Relaxed structures: P63/mmc Ti(10-11) on P4/nmm Bi2OS2(001)

3 cells of Ti(10-11) on 3 of Bi2OS2(001), with [2-1-1-3] along [110]; the film is strained by +3.2% and −2.4% in the plane and −0.7% along its normal. The learned potential PET-MAD placed the film on the substrate, for up to three pairs of terminations. DFT then relaxed up to 6 Å on each side of the interface, with the rest of the substrate held and the rest of the film rigid, and the same atoms of each slab alone.

The strained slab of P63/mmc Ti(10-11) alone (Ti36), relaxed in r2SCAN+rVV10:
36
Lattice="3.9508 3.9508 0 -7.9017 3.9508 0 0 0 25.6" pbc="T T F"
Ti 1.833 2.474 7.173
Ti -4.75 3.793 7.175
Ti 0.518 5.109 7.174
Ti -0.644 0.879 7.577
Ti -1.96 3.513 7.577
Ti -3.277 6.149 7.577
Ti 0.159 3.247 9.268
Ti -6.426 4.562 9.269
Ti -1.156 5.881 9.268
Ti -2.288 1.664 9.671
Ti 2.979 2.98 9.671
Ti -3.605 4.3 9.671
Ti -0.258 1.222 11.507
Ti -1.575 3.857 11.507
Ti -2.892 6.491 11.507
Ti -4.039 2.357 11.886
Ti 1.229 3.674 11.886
Ti -5.355 4.991 11.886
Ti -1.982 1.913 13.712
Ti -3.3 4.547 13.712
Ti -4.616 7.181 13.712
Ti 0.835 1.713 14.091
Ti -5.75 3.03 14.091
Ti -0.482 4.347 14.091
Ti -3.696 2.578 15.896
Ti 1.572 3.895 15.896
Ti -5.013 5.212 15.896
Ti -0.871 2.315 16.339
Ti -2.188 4.949 16.339
Ti -3.505 7.582 16.339
Ti 1.248 1.977 17.964
Ti -5.337 3.294 17.964
Ti -0.069 4.611 17.964
Ti -2.534 3.099 18.363
Ti 2.734 4.416 18.363
Ti -3.85 5.732 18.363
